Relaxed crystal structures

MgFeP4O12 (C2/c), relaxed in r2SCAN+U:
{"group": "C2/c", "cell": {"a": 11.86, "b": 8.301, "c": 10.035, "beta": 119.12}, "sites": [["Mg", "4e", 0, 0.5497, 0.25], ["Fe", "4c", 0.25, 0.25, 0], ["P", "8f", 0.01, 0.2392, 0.4784], ["P", "8f", 0.1965, 0.009, 0.6957], ["O", "8f", 0.0316, 0.379, 0.4044], ["O", "8f", 0.0436, 0.2638, 0.9143], ["O", "8f", 0.0787, 0.1113, 0.1501], ["O", "8f", 0.1428, 0.1426, 0.5647], ["O", "8f", 0.198, 0.4241, 0.8185], ["O", "8f", 0.2284, 0.0788, 0.8452]]}

Mg3HgFe4P16O48 (P2), relaxed in r2SCAN+U:
{"group": "P2", "cell": {"a": 9.992, "b": 8.399, "c": 11.297, "beta": 111.79}, "sites": [["Mg", "1a", 0, 0, 0], ["Mg", "1b", 0, 0.4064, 0.5], ["Mg", "1c", 0.5, 0.9055, 0], ["Hg", "1d", 0.5, 0.4976, 0.5], ["Fe", "2e", 0.0001, 0.2061, 0.7511], ["Fe", "2e", 0.497, 0.7075, 0.2448], ["P", "2e", 0.2118, 0.7197, 0.4963], ["P", "2e", 0.2149, 0.6912, 0.9842], ["P", "2e", 0.2419, 0.4465, 0.1846], ["P", "2e", 0.2428, 0.9498, 0.6984], ["P", "2e", 0.2463, 0.9495, 0.3064], ["P", "2e", 0.2512, 0.4621, 0.8016], ["P", "2e", 0.2771, 0.1829, 0.5112], ["P", "2e", 0.2794, 0.2143, 0.0066], ["O", "2e", 0.1176, 0.2162, 0.4549], ["O", "2e", 0.1191, 0.1861, 0.9547], ["O", "2e", 0.119, 0.8294, 0.963], ["O", "2e", 0.1234, 0.5745, 0.461], ["O", "2e", 0.1263, 0.0263, 0.1981], ["O", "2e", 0.1266, 0.3771, 0.2207], ["O", "2e", 0.1317, 0.3795, 0.6964], ["O", "2e", 0.1334, 0.0359, 0.7318], ["O", "2e", 0.1611, 0.8181, 0.5945], ["O", "2e", 0.1681, 0.8359, 0.3751], ["O", "2e", 0.1687, 0.5593, 0.0648], ["O", "2e", 0.1741, 0.5981, 0.8524], ["O", "2e", 0.3162, 0.0588, 0.6254], ["O", "2e", 0.3179, 0.3414, 0.9178], ["O", "2e", 0.3216, 0.0842, 0.4102], ["O", "2e", 0.3226, 0.3121, 0.1365], ["O", "2e", 0.3581, 0.5394, 0.2836], ["O", "2e", 0.3611, 0.8691, 0.2767], ["O", "2e", 0.3666, 0.8746, 0.8045], ["O", "2e", 0.3724, 0.53, 0.7736], ["O", "2e", 0.3738, 0.7088, 0.553], ["O", "2e", 0.3756, 0.7182, 0.0421], ["O", "2e", 0.3772, 0.0773, 0.0302], ["O", "2e", 0.3776, 0.3163, 0.5609]]}

Mg4Fe3SnP16O48 (P-1), relaxed in r2SCAN+U:
{"group": "P-1", "cell": {"a": 8.377, "b": 10.231, "c": 11.289, "alpha": 112.45, "beta": 90.14, "gamma": 90.57}, "sites": [["Mg", "2i", 0.2051, 0.0023, 0.7497], ["Mg", "2i", 0.2898, 0.5023, 0.7589], ["Fe", "1a", 0, 0, 0], ["Fe", "1b", 0, 0, 0.5], ["Fe", "1e", 0.5, 0.5, 0], ["Sn", "1h", 0.5, 0.5, 0.5], ["P", "2i", 0.0034, 0.7241, 0.237], ["P", "2i", 0.0125, 0.2791, 0.2563], ["P", "2i", 0.2355, 0.2454, 0.4444], ["P", "2i", 0.2388, 0.7507, 0.055], ["P", "2i", 0.2493, 0.759, 0.4458], ["P", "2i", 0.2623, 0.243, 0.0527], ["P", "2i", 0.4874, 0.7771, 0.2586], ["P", "2i", 0.493, 0.214, 0.234], ["O", "2i", 0.0193, 0.8782, 0.7964], ["O", "2i", 0.0259, 0.1193, 0.7078], ["O", "2i", 0.0991, 0.6798, 0.1063], ["O", "2i", 0.1056, 0.3221, 0.39], ["O", "2i", 0.1202, 0.6227, 0.7257], ["O", "2i", 0.1308, 0.6912, 0.3272], ["O", "2i", 0.1315, 0.3753, 0.7884], ["O", "2i", 0.1458, 0.3151, 0.1706], ["O", "2i", 0.1707, 0.1167, 0.4568], ["O", "2i", 0.1734, 0.1274, 0.9478], ["O", "2i", 0.1753, 0.8836, 0.5495], ["O", "2i", 0.1759, 0.8669, 0.0215], ["O", "2i", 0.298, 0.6425, 0.4838], ["O", "2i", 0.3034, 0.3591, 0.5625], ["O", "2i", 0.3199, 0.6283, 0.9539], ["O", "2i", 0.3385, 0.3568, 0.0221], ["O", "2i", 0.3571, 0.8181, 0.1741], ["O", "2i", 0.3697, 0.1971, 0.3363], ["O", "2i", 0.3741, 0.1275, 0.7203], ["O", "2i", 0.376, 0.8852, 0.7819], ["O", "2i", 0.3883, 0.1612, 0.1058], ["O", "2i", 0.3949, 0.8209, 0.3917], ["O", "2i", 0.4698, 0.6312, 0.7292], ["O", "2i", 0.4875, 0.3807, 0.7963]]}

Mg3BeFe4P16O48 (P2), relaxed in r2SCAN+U:
{"group": "P2", "cell": {"a": 10.037, "b": 8.346, "c": 11.056, "beta": 112.71}, "sites": [["Mg", "1a", 0, 0, 0], ["Mg", "1b", 0, 0.4081, 0.5], ["Mg", "1c", 0.5, 0.9022, 0], ["Be", "1d", 0.5, 0.4271, 0.5], ["Fe", "2e", 0.0007, 0.2082, 0.2466], ["Fe", "2e", 0.4933, 0.7023, 0.7404], ["P", "2e", 0.2117, 0.7225, 0.4906], ["P", "2e", 0.2259, 0.69, 0.0034], ["P", "2e", 0.2431, 0.9406, 0.3008], ["P", "2e", 0.2468, 0.9645, 0.6982], ["P", "2e", 0.2494, 0.4603, 0.8087], ["P", "2e", 0.2699, 0.44, 0.2158], ["P", "2e", 0.2827, 0.1885, 0.5098], ["P", "2e", 0.287, 0.2135, 0.015], ["O", "2e", 0.1222, 0.5782, 0.4706], ["O", "2e", 0.1237, 0.2216, 0.4586], ["O", "2e", 0.1253, 0.194, 0.9628], ["O", "2e", 0.1261, 0.3806, 0.7005], ["O", "2e", 0.1271, 0.0312, 0.1943], ["O", "2e", 0.1268, 0.8268, 0.9758], ["O", "2e", 0.1356, 0.0415, 0.7349], ["O", "2e", 0.1502, 0.3666, 0.2423], ["O", "2e", 0.1581, 0.8168, 0.3537], ["O", "2e", 0.1648, 0.85, 0.5777], ["O", "2e", 0.1737, 0.5803, 0.8749], ["O", "2e", 0.1984, 0.5749, 0.1082], ["O", "2e", 0.3199, 0.0625, 0.4194], ["O", "2e", 0.328, 0.3321, 0.9204], ["O", "2e", 0.3291, 0.095, 0.6446], ["O", "2e", 0.3404, 0.3162, 0.148], ["O", "2e", 0.3583, 0.8636, 0.2702], ["O", "2e", 0.3616, 0.537, 0.7735], ["O", "2e", 0.3664, 0.8756, 0.8021], ["O", "2e", 0.3719, 0.7117, 0.5432], ["O", "2e", 0.38, 0.0715, 0.0393], ["O", "2e", 0.3839, 0.3252, 0.5314], ["O", "2e", 0.386, 0.7166, 0.0493], ["O", "2e", 0.3948, 0.5086, 0.3314]]}

PbMg4Fe3P16O48 (P-1), relaxed in r2SCAN+U:
{"group": "P-1", "cell": {"a": 8.393, "b": 10.255, "c": 11.301, "alpha": 112.47, "beta": 90.13, "gamma": 90.73}, "sites": [["Pb", "1a", 0, 0, 0], ["Mg", "2i", 0.2117, 0.997, 0.7395], ["Mg", "2i", 0.2934, 0.4977, 0.7506], ["Fe", "1b", 0, 0, 0.5], ["Fe", "1e", 0.5, 0.5, 0], ["Fe", "1h", 0.5, 0.5, 0.5], ["P", "2i", 0.0068, 0.2863, 0.2667], ["P", "2i", 0.0135, 0.7239, 0.2412], ["P", "2i", 0.2373, 0.258, 0.4474], ["P", "2i", 0.2534, 0.7409, 0.0547], ["P", "2i", 0.2618, 0.7488, 0.4446], ["P", "2i", 0.2658, 0.2549, 0.0558], ["P", "2i", 0.4875, 0.2211, 0.2444], ["P", "2i", 0.4986, 0.7748, 0.264], ["O", "2i", 0.0123, 0.1188, 0.7031], ["O", "2i", 0.0325, 0.8672, 0.767], ["O", "2i", 0.1047, 0.6819, 0.108], ["O", "2i", 0.1132, 0.3403, 0.3937], ["O", "2i", 0.1225, 0.6138, 0.7184], ["O", "2i", 0.1244, 0.3721, 0.7798], ["O", "2i", 0.1284, 0.2981, 0.1612], ["O", "2i", 0.1447, 0.6827, 0.3246], ["O", "2i", 0.1597, 0.1448, 0.4778], ["O", "2i", 0.1812, 0.8717, 0.5448], ["O", "2i", 0.201, 0.142, 0.9361], ["O", "2i", 0.2108, 0.8578, 0.0164], ["O", "2i", 0.3225, 0.6324, 0.4783], ["O", "2i", 0.3248, 0.615, 0.9513], ["O", "2i", 0.3264, 0.3732, 0.5523], ["O", "2i", 0.3295, 0.3853, 0.0467], ["O", "2i", 0.3536, 0.1857, 0.3298], ["O", "2i", 0.3674, 0.125, 0.7101], ["O", "2i", 0.3708, 0.8066, 0.174], ["O", "2i", 0.3809, 0.8773, 0.773], ["O", "2i", 0.3949, 0.1787, 0.1107], ["O", "2i", 0.4036, 0.8184, 0.3945], ["O", "2i", 0.4714, 0.3812, 0.792], ["O", "2i", 0.4795, 0.6219, 0.703]]}

SrMg4Fe3P16O48 (P-1), relaxed in r2SCAN+U:
{"group": "P-1", "cell": {"a": 8.382, "b": 10.244, "c": 11.319, "alpha": 112.64, "beta": 90.08, "gamma": 90.75}, "sites": [["Sr", "1a", 0, 0, 0], ["Mg", "2i", 0.2114, 0.9982, 0.7404], ["Mg", "2i", 0.2948, 0.4988, 0.7502], ["Fe", "1b", 0, 0, 0.5], ["Fe", "1e", 0.5, 0.5, 0], ["Fe", "1h", 0.5, 0.5, 0.5], ["P", "2i", 0.0058, 0.2839, 0.2652], ["P", "2i", 0.0135, 0.7209, 0.2426], ["P", "2i", 0.2373, 0.2571, 0.4463], ["P", "2i", 0.2512, 0.7389, 0.0558], ["P", "2i", 0.2612, 0.7493, 0.4461], ["P", "2i", 0.2652, 0.2526, 0.0541], ["P", "2i", 0.4874, 0.2204, 0.2435], ["P", "2i", 0.4973, 0.7748, 0.2637], ["O", "2i", 0.0107, 0.1212, 0.7035], ["O", "2i", 0.0325, 0.87, 0.7703], ["O", "2i", 0.1086, 0.6746, 0.1107], ["O", "2i", 0.1131, 0.3384, 0.3918], ["O", "2i", 0.1237, 0.6158, 0.7186], ["O", "2i", 0.1265, 0.2952, 0.1587], ["O", "2i", 0.126, 0.3738, 0.7792], ["O", "2i", 0.1412, 0.6801, 0.3286], ["O", "2i", 0.1599, 0.1438, 0.4769], ["O", "2i", 0.1809, 0.8727, 0.5465], ["O", "2i", 0.1982, 0.855, 0.0205], ["O", "2i", 0.1996, 0.1381, 0.9359], ["O", "2i", 0.3254, 0.6157, 0.9508], ["O", "2i", 0.3249, 0.6344, 0.4804], ["O", "2i", 0.3258, 0.3731, 0.5514], ["O", "2i", 0.3289, 0.3829, 0.0443], ["O", "2i", 0.3544, 0.1843, 0.3291], ["O", "2i", 0.3676, 0.1255, 0.7097], ["O", "2i", 0.372, 0.8076, 0.1726], ["O", "2i", 0.3802, 0.8778, 0.7747], ["O", "2i", 0.3944, 0.1774, 0.11], ["O", "2i", 0.4001, 0.8192, 0.3933], ["O", "2i", 0.4736, 0.3817, 0.7918], ["O", "2i", 0.4807, 0.6221, 0.7036]]}

CaMg4Fe3P16O48 (P-1), relaxed in r2SCAN+U:
{"group": "P-1", "cell": {"a": 8.337, "b": 10.177, "c": 11.269, "alpha": 67.47, "beta": 89.84, "gamma": 89.64}, "sites": [["Ca", "1a", 0, 0, 0], ["Mg", "2i", 0.2058, 0.0001, 0.7452], ["Mg", "2i", 0.2974, 0.5009, 0.7498], ["Fe", "1b", 0, 0, 0.5], ["Fe", "1e", 0.5, 0.5, 0], ["Fe", "1h", 0.5, 0.5, 0.5], ["P", "2i", 0.0084, 0.7163, 0.2637], ["P", "2i", 0.0122, 0.2806, 0.2426], ["P", "2i", 0.2381, 0.7456, 0.4468], ["P", "2i", 0.2464, 0.259, 0.0544], ["P", "2i", 0.2602, 0.249, 0.4472], ["P", "2i", 0.2633, 0.7481, 0.0547], ["P", "2i", 0.4887, 0.78, 0.2421], ["P", "2i", 0.4934, 0.2227, 0.2611], ["O", "2i", 0.0119, 0.8784, 0.7054], ["O", "2i", 0.0219, 0.1262, 0.7822], ["O", "2i", 0.1074, 0.6662, 0.3947], ["O", "2i", 0.1101, 0.3296, 0.1108], ["O", "2i", 0.1269, 0.3809, 0.7182], ["O", "2i", 0.1279, 0.6253, 0.7787], ["O", "2i", 0.1362, 0.6879, 0.1688], ["O", "2i", 0.1383, 0.3199, 0.3313], ["O", "2i", 0.1655, 0.861, 0.4781], ["O", "2i", 0.1778, 0.1273, 0.5504], ["O", "2i", 0.1825, 0.1438, 0.0207], ["O", "2i", 0.1867, 0.8656, 0.9439], ["O", "2i", 0.3257, 0.3802, 0.9487], ["O", "2i", 0.3256, 0.6283, 0.5513], ["O", "2i", 0.3282, 0.3644, 0.4801], ["O", "2i", 0.3296, 0.6253, 0.0316], ["O", "2i", 0.3556, 0.8173, 0.3279], ["O", "2i", 0.3683, 0.1875, 0.1702], ["O", "2i", 0.369, 0.8745, 0.7154], ["O", "2i", 0.3756, 0.1227, 0.777], ["O", "2i", 0.395, 0.1757, 0.3922], ["O", "2i", 0.3961, 0.824, 0.1082], ["O", "2i", 0.4801, 0.6192, 0.7919], ["O", "2i", 0.4827, 0.3785, 0.7046]]}

Mg4CdFe3P16O48 (P-1), relaxed in r2SCAN+U:
{"group": "P-1", "cell": {"a": 8.33, "b": 10.143, "c": 11.244, "alpha": 67.5, "beta": 89.92, "gamma": 89.72}, "sites": [["Mg", "2i", 0.2042, 0.0005, 0.7463], ["Mg", "2i", 0.2977, 0.5006, 0.7501], ["Cd", "1a", 0, 0, 0], ["Fe", "1b", 0, 0, 0.5], ["Fe", "1e", 0.5, 0.5, 0], ["Fe", "1h", 0.5, 0.5, 0.5], ["P", "2i", 0.0093, 0.7164, 0.2632], ["P", "2i", 0.0118, 0.2799, 0.2412], ["P", "2i", 0.2388, 0.7462, 0.4471], ["P", "2i", 0.2456, 0.2559, 0.0539], ["P", "2i", 0.2605, 0.2495, 0.4464], ["P", "2i", 0.2619, 0.7483, 0.0549], ["P", "2i", 0.4886, 0.7805, 0.2415], ["P", "2i", 0.4929, 0.2218, 0.2612], ["O", "2i", 0.0131, 0.8794, 0.7053], ["O", "2i", 0.019, 0.1249, 0.7839], ["O", "2i", 0.1066, 0.3266, 0.108], ["O", "2i", 0.107, 0.6671, 0.3951], ["O", "2i", 0.1274, 0.6248, 0.7793], ["O", "2i", 0.1276, 0.3797, 0.7186], ["O", "2i", 0.1374, 0.6848, 0.1704], ["O", "2i", 0.141, 0.3194, 0.3282], ["O", "2i", 0.1671, 0.8623, 0.4785], ["O", "2i", 0.1768, 0.1286, 0.5501], ["O", "2i", 0.1824, 0.8655, 0.9446], ["O", "2i", 0.1859, 0.1392, 0.0193], ["O", "2i", 0.326, 0.3778, 0.949], ["O", "2i", 0.326, 0.6285, 0.5518], ["O", "2i", 0.3273, 0.3662, 0.4788], ["O", "2i", 0.3292, 0.627, 0.0294], ["O", "2i", 0.3564, 0.818, 0.328], ["O", "2i", 0.3651, 0.1857, 0.172], ["O", "2i", 0.3692, 0.875, 0.7168], ["O", "2i", 0.375, 0.1224, 0.7778], ["O", "2i", 0.3949, 0.8252, 0.1077], ["O", "2i", 0.3969, 0.175, 0.3937], ["O", "2i", 0.481, 0.6194, 0.7923], ["O", "2i", 0.4834, 0.3785, 0.7052]]}

Mg3ZnFe4P16O48 (P2), relaxed in r2SCAN+U:
{"group": "P2", "cell": {"a": 10.025, "b": 8.305, "c": 11.209, "beta": 112.33}, "sites": [["Mg", "1a", 0, 0, 0], ["Mg", "1b", 0, 0.401, 0.5], ["Mg", "1c", 0.5, 0.9004, 0], ["Zn", "1d", 0.5, 0.4978, 0.5], ["Fe", "2e", 0, 0.2003, 0.2501], ["Fe", "2e", 0.4997, 0.7005, 0.2497], ["P", "2e", 0.218, 0.6893, 0.9895], ["P", "2e", 0.2189, 0.7109, 0.4902], ["P", "2e", 0.2493, 0.4592, 0.8034], ["P", "2e", 0.2501, 0.4416, 0.1957], ["P", "2e", 0.2497, 0.9423, 0.3036], ["P", "2e", 0.2502, 0.958, 0.6965], ["P", "2e", 0.2814, 0.2111, 0.0098], ["P", "2e", 0.2818, 0.1891, 0.5105], ["O", "2e", 0.1205, 0.1863, 0.9562], ["O", "2e", 0.1209, 0.2143, 0.4565], ["O", "2e", 0.1224, 0.8291, 0.9679], ["O", "2e", 0.1235, 0.5708, 0.4674], ["O", "2e", 0.1295, 0.0264, 0.1981], ["O", "2e", 0.1296, 0.3743, 0.6978], ["O", "2e", 0.1326, 0.0287, 0.728], ["O", "2e", 0.133, 0.3717, 0.2285], ["O", "2e", 0.1716, 0.593, 0.8566], ["O", "2e", 0.1727, 0.8092, 0.3581], ["O", "2e", 0.1774, 0.5609, 0.0774], ["O", "2e", 0.1778, 0.837, 0.5794], ["O", "2e", 0.3212, 0.3391, 0.9213], ["O", "2e", 0.3221, 0.0638, 0.4206], ["O", "2e", 0.3279, 0.0904, 0.6422], ["O", "2e", 0.3278, 0.3077, 0.1426], ["O", "2e", 0.3671, 0.5288, 0.7717], ["O", "2e", 0.3672, 0.8727, 0.2715], ["O", "2e", 0.3695, 0.5282, 0.3003], ["O", "2e", 0.37, 0.8739, 0.8024], ["O", "2e", 0.3773, 0.0714, 0.0316], ["O", "2e", 0.3782, 0.329, 0.5354], ["O", "2e", 0.3789, 0.7138, 0.0434], ["O", "2e", 0.3803, 0.6879, 0.5446]]}
